Relaxed structures from a DFT study of interstitial Mg at the threading screw (c-type) dislocation in GaN (P63mc)

They can include metastable forms and reference structures, such as a clean host or a free molecule. Learned potentials proposed many of the starting structures, and made any amorphous part.

The defect in the dipole's cell (Ga336MgN336, charge +2), relaxed in r2SCAN:
673
Lattice="17.5781 -19.2567 2.5678 20.6375 19.2567 -2.5087 0 0 10.3674" pbc="T T T"
N 16.969 10.52 -1.357
N 15.383 13.28 -1.419
N 20.146 10.539 -1.253
N 23.314 10.563 -1.302
N 24.894 13.335 -1.291
N 18.561 13.288 -1.211
N 21.725 13.318 -1.168
N 20.121 16.073 -0.959
N 23.292 16.093 -0.995
Ga 13.748 8.68 -0.933
Ga 26.507 8.754 -0.866
Ga 15.346 11.425 -0.822
Ga 15.343 5.938 -0.669
Ga 24.909 5.998 -0.657
Ga 16.941 8.686 -0.697
Ga 23.323 8.73 -0.661
Ga 24.919 11.486 -0.726
Ga 20.135 8.705 -0.604
Ga 18.542 11.433 -0.635
Ga 21.731 11.463 -0.602
Ga 16.951 14.16 -0.605
Ga 18.539 5.954 -0.515
Ga 21.728 5.974 -0.509
Ga 20.133 14.196 -0.473
Ga 23.322 14.221 -0.513
N 4.241 3.237 -0.25
Ga 16.952 3.207 -0.333
Ga 20.141 3.221 -0.28
Ga 23.32 3.243 -0.337
Ga 18.527 16.931 -0.262
Ga 21.712 16.958 -0.231
Ga 12.196 0.462 0.016
Ga 15.384 0.466 -0.012
Ga 18.567 0.469 0.001
Ga 21.737 0.481 0.011
Ga 24.88 0.513 -0.011
N 7.49 3.224 0.054
N 32.854 3.268 0.148
N 9.26 0.388 0.232
Ga 2.634 2.286 0.236
Ga 23.377 -2.269 0.373
Ga 5.826 2.284 0.351
Ga 13.825 -2.276 0.482
Ga 34.482 2.274 0.451
N 9.049 5.939 0.493
N 31.242 5.987 0.548
Ga 26.552 -2.26 0.599
N 10.616 8.685 0.68
Ga 24.972 -5.033 0.769
N 8.943 -3.135 0.778
Ga 31.275 2.28 0.755
N 10.736 3.206 0.799
N 29.611 3.229 0.752
N 29.657 8.745 0.77
N 7.427 -5.911 0.926
Ga 12.244 -5.007 0.916
Ga 10.632 -2.234 0.939
Ga 9.048 2.38 0.866
Ga 7.391 5.024 0.868
Ga 32.892 5.082 0.95
N 12.22 5.932 0.96
N 28.071 5.975 0.983
N 13.792 8.678 1.022
N 31.391 -3.192 1.093
Ga 8.981 7.763 1.139
N 26.485 8.738 1.088
N 15.392 11.411 1.13
Ga 10.649 -7.744 1.161
Ga 28.137 -5.048 1.157
N 24.898 11.499 1.228
N 5.81 -3.157 1.314
N 15.372 5.908 1.287
N 24.907 5.953 1.296
N 16.966 8.669 1.257
N 20.143 8.691 1.349
N 23.316 8.717 1.292
N 18.563 11.431 1.318
N 17 14.153 1.349
Ga 29.736 -7.817 1.423
Ga 9.061 -4.969 1.37
N 13.8 3.128 1.429
N 26.511 3.168 1.373
Ga 10.581 5.014 1.382
Ga 29.714 5.052 1.393
N 18.554 5.922 1.439
N 21.734 5.94 1.444
N 21.728 11.472 1.351
N 23.309 14.252 1.441
Ga 7.471 -7.749 1.513
N 34.547 -3.215 1.474
Ga 29.704 -2.297 1.46
Ga 12.161 7.769 1.522
N 20.142 14.221 1.481
Ga 31.325 -5.074 1.646
N 16.973 3.158 1.623
N 23.337 3.18 1.619
Ga 28.112 7.825 1.58
Ga 13.754 10.509 1.626
N 7.159 -0.367 1.659
N 28.224 0.349 1.692
N 20.156 3.173 1.676
Ga 26.521 10.577 1.729
N 18.551 16.969 1.696
N 21.715 16.998 1.723
Ga 5.874 -5.022 1.787
N 4.161 -0.389 1.803
Ga 26.527 5.058 1.845
Ga 15.347 7.765 1.825
Ga 15.372 13.216 1.808
Ga 7.397 -2.247 1.887
N 32.946 -0.469 1.931
N 1.025 -0.413 1.851
N 36.08 -0.424 1.909
N 15.413 0.391 1.943
N 24.965 0.41 1.949
Ga 28.139 2.29 1.881
Ga 13.75 5.017 1.858
Ga 24.929 7.813 1.862
Ga 16.954 10.502 1.875
Ga 23.336 10.556 1.928
Ga 24.931 13.321 1.938
N 29.487 -0.368 2.018
N 12.248 0.284 1.972
N 18.589 0.415 1.956
N 21.773 0.422 1.967
Ga 12.229 2.214 2.048
Ga 18.546 7.777 1.988
Ga 21.74 7.796 2.002
Ga 20.15 10.525 1.98
Ga 18.567 13.238 2.024
Ga 32.93 -2.406 2.123
Ga 16.949 5.032 2.089
Ga 23.336 5.057 2.092
Ga 21.743 13.29 2.061
Ga 4.252 -2.278 2.185
N 2.611 2.351 2.192
Ga 20.144 5.044 2.16
Ga 23.33 16.053 2.232
N 15.394 -16.03 2.337
N 18.603 -16.024 2.261
N 17.017 -2.337 2.276
N 20.209 -2.327 2.256
N 23.408 -2.328 2.332
Ga 8.803 0.343 2.307
Ga 15.38 2.283 2.311
Ga 24.935 2.311 2.29
N 5.799 2.38 2.3
Ga 20.147 16.019 2.265
N 13.836 -2.361 2.434
Ga 18.562 2.296 2.392
Ga 21.748 2.305 2.395
N 34.441 2.329 2.406
N 17 -13.287 2.525
N 20.208 -13.287 2.516
N 18.615 -5.069 2.484
N 21.809 -5.067 2.526
Ga 31.321 0.397 2.55
N 18.609 -10.547 2.615
N 17.016 -7.805 2.639
N 20.212 -7.808 2.616
N 15.42 -5.076 2.589
N 26.632 -2.367 2.575
Ga 2.608 0.461 2.589
Ga 5.718 0.475 2.582
N 13.807 -13.263 2.711
N 23.42 -13.298 2.688
N 21.812 -10.552 2.682
N 15.413 -10.535 2.709
N 23.409 -7.811 2.746
N 25.001 -5.068 2.724
Ga 17.003 -0.453 2.696
Ga 26.533 -0.455 2.726
Ga 20.177 -0.448 2.698
Ga 23.354 -0.44 2.725
Ga 34.526 0.433 2.686
Ga 37.675 0.449 2.662
Ga 17.024 -16.975 2.82
N 13.816 -7.805 2.811
Ga 13.844 -0.458 2.751
N 8.961 2.269 2.823
N 31.243 2.291 2.776
N 7.418 5.056 2.821
N 25.01 -10.568 2.906
N 12.205 -10.521 2.946
N 12.232 -5.084 2.868
N 10.677 -2.42 2.899
N 32.847 5.06 2.897
N 26.59 -7.832 3.018
Ga 18.613 -3.199 2.976
Ga 21.793 -3.196 3.007
Ga 4.202 3.212 2.977
Ga 18.611 -14.219 3.074
Ga 21.792 -14.224 3.149
N 10.61 -7.76 3.117
N 28.173 -5.134 3.112
Ga 15.443 -3.204 3.068
Ga 10.716 -0.532 3.105
N 9.028 7.758 3.097
Ga 15.429 -14.214 3.167
Ga 20.202 -11.466 3.245
Ga 17.029 -5.951 3.209
Ga 20.205 -5.953 3.18
Ga 24.976 -3.189 3.173
Ga 17.022 -11.461 3.256
Ga 18.615 -8.708 3.263
Ga 21.793 -8.713 3.32
Ga 23.378 -5.956 3.3
N 9.008 -4.984 3.33
Ga 7.376 3.177 3.268
Ga 32.851 3.173 3.293
N 10.625 4.965 3.343
Ga 23.38 -11.478 3.398
Ga 13.841 -11.431 3.427
Ga 15.437 -8.698 3.359
N 29.781 -7.831 3.379
Ga 13.855 -5.959 3.394
Ga 12.302 -3.232 3.368
N 29.867 -2.631 3.387
N 29.652 5.005 3.355
Ga 24.962 -8.735 3.527
N 7.431 -7.745 3.469
N 12.203 7.742 3.48
N 28.073 7.798 3.534
Ga 12.242 -8.679 3.594
Ga 26.527 -5.998 3.588
N 31.411 -5.136 3.596
N 13.789 10.515 3.582
Ga 10.653 -11.431 3.729
Ga 10.655 -5.917 3.738
N 5.842 -4.975 3.745
Ga 28.125 -3.325 3.664
Ga 8.978 5.916 3.718
N 26.489 10.569 3.683
N 7.426 -2.167 3.846
N 27.998 2.252 3.848
N 13.796 4.979 3.815
N 26.47 5.038 3.798
Ga 31.285 5.964 3.765
N 15.378 7.754 3.781
N 24.9 7.801 3.815
N 16.967 10.524 3.828
N 15.378 13.287 3.763
Ga 9.063 -8.673 3.924
Ga 28.142 -8.74 3.851
Ga 29.561 -0.873 3.946
N 18.556 7.771 3.941
Ga 10.569 8.682 3.909
N 20.142 10.544 3.932
N 23.315 10.56 3.881
N 24.895 13.33 3.893
Ga 29.737 -6.012 4.002
Ga 9.08 -3.155 3.982
N 33.035 -2.46 4.049
N 12.241 2.173 3.992
Ga 10.563 3.132 3.993
Ga 29.683 3.171 3.963
N 16.969 5.005 4.043
N 23.311 5.035 4.044
N 21.729 7.789 3.954
Ga 29.698 8.739 3.996
N 18.547 13.303 3.978
N 21.724 13.318 4.015
N 4.253 -2.231 4.141
N 20.143 5.022 4.112
Ga 7.478 -5.918 4.154
N 24.886 2.279 4.241
Ga 12.153 5.92 4.187
Ga 28.102 5.979 4.19
N 20.117 16.073 4.222
N 23.291 16.091 4.188
N 15.384 2.243 4.264
N 18.562 2.261 4.346
N 21.733 2.272 4.348
Ga 13.748 8.681 4.251
Ga 26.516 8.738 4.314
Ga 31.358 -3.367 4.351
N 31.351 -0.114 4.422
Ga 15.344 11.429 4.362
Ga 5.898 -3.171 4.54
N 2.645 0.502 4.541
N 5.845 0.537 4.514
Ga 15.343 5.938 4.514
Ga 24.917 5.99 4.523
Ga 16.94 8.688 4.487
Ga 23.327 8.726 4.522
Ga 24.923 11.48 4.457
N 34.53 0.471 4.645
N 37.684 0.489 4.619
Ga 26.504 3.258 4.59
Ga 20.135 8.707 4.581
Ga 18.537 11.441 4.552
Ga 21.732 11.462 4.582
Ga 16.931 14.18 4.592
Ga 34.581 -3.345 4.727
N 13.775 -0.508 4.706
N 16.978 -0.491 4.651
N 20.159 -0.484 4.652
N 23.314 -0.483 4.678
N 26.393 -0.49 4.686
Ga 13.742 3.193 4.652
Ga 18.54 5.955 4.668
Ga 21.73 5.973 4.674
Ga 20.132 14.196 4.712
Ga 23.323 14.219 4.671
N 16.996 -16.919 4.776
Ga 23.323 3.242 4.844
N 18.6 -3.226 4.93
Ga 33.09 -0.724 4.883
Ga 7.507 -0.4 4.898
Ga 27.988 0.517 4.875
N 4.241 3.239 4.934
Ga 16.952 3.207 4.85
Ga 20.142 3.221 4.903
Ga 18.525 16.918 4.93
N 18.599 -14.177 5.028
N 15.392 -3.229 5.024
N 21.802 -3.227 4.963
Ga 4.263 -0.45 5.037
Ga 21.71 16.955 4.954
N 15.403 -14.187 5.121
N 21.796 -14.169 5.102
N 20.21 -5.966 5.133
N 25.008 -3.229 5.133
Ga 1.074 -0.469 5.078
Ga 36.134 -0.504 5.123
N 10.461 -0.404 5.085
N 17.003 -11.442 5.209
N 20.204 -11.44 5.197
N 18.608 -8.703 5.215
N 17.005 -5.962 5.162
Ga 12.196 0.461 5.201
Ga 15.383 0.466 5.172
Ga 18.565 0.469 5.185
Ga 21.732 0.481 5.195
Ga 24.871 0.511 5.169
N 7.49 3.227 5.239
N 15.404 -8.697 5.312
N 21.811 -8.709 5.273
N 13.795 -5.955 5.35
N 23.414 -5.972 5.257
N 12.164 -3.2 5.331
N 32.807 3.277 5.29
N 23.406 -11.455 5.352
N 13.804 -11.436 5.378
N 9.26 0.389 5.416
Ga 2.632 2.287 5.419
Ga 18.605 -16.049 5.49
N 25.008 -8.73 5.483
N 26.604 -5.98 5.547
Ga 17.006 -2.282 5.506
Ga 20.191 -2.279 5.485
Ga 5.826 2.285 5.535
Ga 15.422 -16.059 5.571
N 12.198 -8.692 5.55
N 28.213 -3.214 5.635
Ga 23.372 -2.27 5.558
Ga 34.441 2.265 5.616
Ga 20.197 -13.295 5.746
N 10.609 -11.457 5.685
N 10.589 -5.925 5.697
Ga 18.611 -5.031 5.714
Ga 13.824 -2.278 5.667
N 9.05 5.943 5.677
N 31.223 5.99 5.73
Ga 17.02 -13.296 5.754
Ga 18.611 -10.539 5.846
N 28.193 -8.742 5.809
Ga 20.204 -7.787 5.847
Ga 15.427 -5.03 5.82
Ga 21.793 -5.033 5.756
Ga 26.538 -2.251 5.778
Ga 13.845 -13.286 5.92
Ga 23.376 -13.307 5.915
Ga 15.432 -10.531 5.935
Ga 21.793 -10.546 5.912
N 9.02 -8.689 5.879
Ga 17.023 -7.781 5.869
N 29.541 3.267 5.94
N 10.619 8.696 5.865
Ga 13.835 -7.776 6.042
Ga 23.386 -7.795 5.976
N 29.781 -5.973 5.962
Ga 24.968 -5.033 5.953
N 8.943 -3.138 5.962
N 10.737 3.208 5.983
N 29.649 8.75 5.952
Ga 24.975 -10.566 6.136
N 7.428 -5.918 6.11
Ga 12.243 -5.011 6.1
Ga 10.632 -2.236 6.123
Ga 9.048 2.382 6.05
Ga 7.393 5.027 6.051
Ga 32.921 5.156 6.096
N 12.22 5.936 6.143
N 28.025 6.007 6.147
Ga 12.241 -10.525 6.172
Ga 30.977 0.171 6.171
N 13.791 8.688 6.205
Ga 10.649 -7.753 6.344
Ga 26.558 -7.809 6.25
N 31.347 -3.187 6.288
Ga 31.295 2.818 6.317
Ga 8.984 7.77 6.323
N 26.471 8.751 6.268
N 15.387 11.436 6.314
Ga 28.127 -5.051 6.351
N 16.962 8.68 6.44
N 24.892 11.504 6.411
N 5.81 -3.16 6.498
N 26.479 3.195 6.547
N 15.371 5.912 6.471
N 24.892 5.965 6.478
N 20.137 8.7 6.533
N 23.308 8.724 6.475
N 18.552 11.454 6.503
N 21.722 11.478 6.535
N 16.974 14.212 6.54
Ga 29.733 -7.817 6.607
Ga 9.061 -4.973 6.554
N 13.799 3.131 6.613
Ga 10.581 5.016 6.565
Ga 29.653 5.143 6.589
N 18.551 5.927 6.622
N 21.726 5.946 6.627
N 23.304 14.255 6.625
Ga 7.474 -7.758 6.696
N 34.508 -3.178 6.682
Ga 29.659 -2.355 6.703
Ga 12.162 7.775 6.706
N 20.135 14.233 6.664
Ga 31.319 -5.079 6.832
N 7.159 -0.369 6.843
N 28.177 0.396 6.846
N 16.972 3.16 6.807
N 23.328 3.185 6.801
Ga 28.095 7.849 6.764
Ga 13.754 10.521 6.81
N 32.769 -0.376 6.911
N 20.153 3.176 6.859
Ga 26.515 10.586 6.913
N 18.545 16.99 6.878
N 21.708 17 6.907
Ga 5.875 -5.025 6.971
N 1.028 -0.415 7.034
N 4.162 -0.391 6.987
Ga 13.75 5.019 7.041
Ga 26.502 5.077 7.036
Ga 15.345 7.771 7.009
Ga 24.92 7.822 7.046
Ga 15.362 13.244 6.998
Ga 7.397 -2.249 7.071
N 36.1 -0.438 7.083
N 15.413 0.392 7.127
N 18.589 0.416 7.14
N 24.967 0.42 7.133
Ga 28.081 2.335 7.1
Ga 16.948 10.514 7.059
Ga 23.331 10.562 7.112
Ga 24.927 13.325 7.121
N 29.445 -0.229 7.16
N 12.249 0.286 7.156
N 21.772 0.425 7.151
Ga 12.229 2.215 7.231
Ga 18.542 7.782 7.171
Ga 21.734 7.802 7.185
Ga 20.141 10.536 7.162
Ga 18.548 13.268 7.205
Ga 21.735 13.296 7.245
Ga 32.873 -2.315 7.29
Ga 16.947 5.034 7.272
Ga 20.14 5.047 7.343
Ga 23.326 5.062 7.276
N 18.597 -16.025 7.447
Ga 4.251 -2.28 7.369
N 20.211 -2.326 7.44
N 2.609 2.349 7.375
Ga 23.324 16.056 7.416
N 15.371 -16.035 7.535
N 17.018 -2.336 7.46
N 23.413 -2.324 7.516
Ga 8.803 0.343 7.49
Ga 15.379 2.284 7.494
Ga 24.92 2.32 7.477
N 5.798 2.379 7.484
Ga 20.134 16.029 7.454
N 13.836 -2.36 7.618
Ga 18.56 2.297 7.576
Ga 21.743 2.308 7.579
N 34.382 2.333 7.597
N 17.001 -13.287 7.709
N 20.208 -13.286 7.7
N 18.617 -5.068 7.667
N 21.814 -5.065 7.71
N 18.61 -10.546 7.799
N 17.018 -7.802 7.821
N 20.215 -7.807 7.8
N 15.421 -5.075 7.772
N 26.643 -2.338 7.756
Ga 2.612 0.46 7.774
Ga 5.719 0.474 7.766
N 23.422 -13.293 7.872
N 13.823 -13.244 7.875
N 15.417 -10.53 7.887
N 21.814 -10.549 7.866
N 23.414 -7.806 7.93
N 25.011 -5.056 7.908
Ga 13.844 -0.457 7.934
Ga 17.003 -0.453 7.88
Ga 20.177 -0.447 7.882
Ga 23.354 -0.436 7.909
Ga 26.52 -0.443 7.939
Ga 34.623 0.43 7.86
Ga 37.695 0.45 7.859
Ga 17.015 -16.977 7.998
N 13.815 -7.804 7.995
N 8.961 2.269 8.006
N 7.419 5.056 8.004
N 32.882 5.222 8.049
N 25.015 -10.557 8.091
N 12.203 -10.52 8.129
N 12.232 -5.084 8.052
N 10.676 -2.419 8.083
N 26.604 -7.802 8.205
Ga 18.615 -3.198 8.159
Ga 21.798 -3.194 8.191
N 31.256 2.665 8.156
Ga 4.202 3.211 8.161
Ga 15.431 -14.215 8.345
Ga 18.612 -14.219 8.256
Ga 21.794 -14.222 8.332
N 10.608 -7.758 8.3
N 28.206 -5.045 8.309
Ga 15.444 -3.203 8.252
Ga 10.716 -0.532 8.288
N 9.029 7.759 8.28
Ga 17.023 -11.46 8.439
Ga 20.204 -11.465 8.428
Ga 18.617 -8.707 8.446
Ga 20.208 -5.952 8.363
Ga 17.031 -5.949 8.391
Ga 24.99 -3.179 8.356
Mg 32.164 0.947 8.406
Ga 15.44 -8.693 8.541
Ga 21.797 -8.71 8.503
Ga 23.387 -5.95 8.484
N 9.007 -4.983 8.514
Ga 7.376 3.177 8.451
N 10.626 4.965 8.526
N 29.617 5.117 8.535
Ga 23.384 -11.473 8.582
Ga 13.849 -11.413 8.606
N 29.784 -7.804 8.564
Ga 13.855 -5.958 8.577
Ga 12.302 -3.231 8.551
N 29.922 -2.384 8.641
Ga 32.958 3.442 8.603
Ga 24.973 -8.719 8.711
N 7.428 -7.742 8.652
N 12.203 7.742 8.663
N 28.06 7.832 8.718
Ga 12.241 -8.675 8.777
Ga 26.555 -5.957 8.771
N 31.407 -5.077 8.781
N 13.791 10.513 8.764
Ga 10.648 -11.416 8.912
Ga 10.655 -5.915 8.921
N 5.839 -4.974 8.928
Ga 28.186 -3.213 8.879
Ga 8.978 5.916 8.902
N 26.484 10.581 8.867
Ga 28.148 -8.726 9.036
N 7.424 -2.167 9.03
N 27.986 2.301 9.027
N 13.796 4.979 8.998
N 26.463 5.059 8.989
Ga 31.276 6.027 8.963
N 15.378 7.753 8.964
N 24.895 7.809 9
Ga 9.06 -8.667 9.107
N 18.556 7.77 9.124
N 21.729 7.789 9.137
Ga 10.57 8.682 9.092
Ga 29.744 -5.981 9.19
Ga 9.079 -3.154 9.166
N 32.991 -2.252 9.241
Ga 29.854 -0.523 9.205
N 12.241 2.174 9.175
Ga 10.563 3.132 9.176
Ga 29.616 3.306 9.186
N 16.969 5.005 9.226
N 23.308 5.037 9.228
Ga 29.692 8.761 9.183
Ga 7.476 -5.915 9.338
N 4.249 -2.231 9.324
N 20.142 5.022 9.296
N 15.384 2.244 9.447
N 24.883 2.284 9.427
Ga 12.153 5.92 9.371
Ga 28.08 6.024 9.398
Ga 31.379 -3.297 9.527
N 18.562 2.262 9.529
N 21.732 2.273 9.532
Ga 5.895 -3.17 9.724
N 2.638 0.5 9.725
N 5.843 0.535 9.698
N 16.979 -0.49 9.834
N 20.162 -0.483 9.836
N 34.455 0.472 9.81
N 37.664 0.489 9.807
Ga 13.742 3.193 9.836
Ga 26.495 3.269 9.783
Ga 34.53 -3.255 9.89
N 13.776 -0.506 9.89
N 23.321 -0.48 9.86
N 26.417 -0.479 9.887
N 16.987 -16.921 9.958
N 18.602 -3.223 10.114
N 21.806 -3.225 10.147
Ga 7.505 -0.401 10.082
N 31.345 0.443 10.099
Ga 28.033 0.5 10.083
N 18.599 -14.177 10.21
N 15.393 -3.226 10.207
Ga 4.259 -0.45 10.222
N 15.398 -14.177 10.302
N 21.796 -14.169 10.285
N 17.009 -5.956 10.345
N 20.212 -5.964 10.317
N 25.015 -3.226 10.316
Ga 1.063 -0.469 10.266
Ga 36.094 -0.493 10.324
N 10.461 -0.403 10.269
N 17.006 -11.438 10.393
N 20.206 -11.44 10.381
N 18.61 -8.701 10.399
N 23.417 -5.97 10.44
Ga 32.92 -0.593 10.374
N 23.407 -11.455 10.535
N 15.412 -8.68 10.494
N 21.813 -8.708 10.457
N 13.797 -5.948 10.532
N 12.165 -3.197 10.514
N 13.822 -11.386 10.559
Ga 18.604 -16.048 10.673
N 12.201 -8.674 10.732
N 25.011 -8.728 10.666
N 26.612 -5.975 10.726
Ga 17.008 -2.28 10.689
Ga 20.194 -2.278 10.668
Ga 15.424 -16.05 10.752
N 28.24 -3.202 10.82
Ga 17.025 -13.292 10.938
Ga 20.198 -13.295 10.93
N 10.607 -11.411 10.866
N 10.589 -5.918 10.88
Ga 18.614 -5.028 10.898
Ga 21.796 -5.032 10.939
Ga 18.615 -10.537 11.029
N 28.196 -8.74 10.992
Ga 20.207 -7.786 11.03
Ga 15.429 -5.026 11.003
Ga 23.377 -13.307 11.098
Ga 13.886 -13.211 11.128
Ga 15.448 -10.505 11.124
Ga 21.794 -10.546 11.096
N 9.017 -8.673 11.062
Ga 17.029 -7.772 11.054
N 29.792 -5.973 11.145
Ga 13.839 -7.766 11.226
Ga 23.387 -7.795 11.159
Ga 24.976 -10.566 11.318
Ga 12.246 -10.501 11.359
Ga 26.56 -7.807 11.43
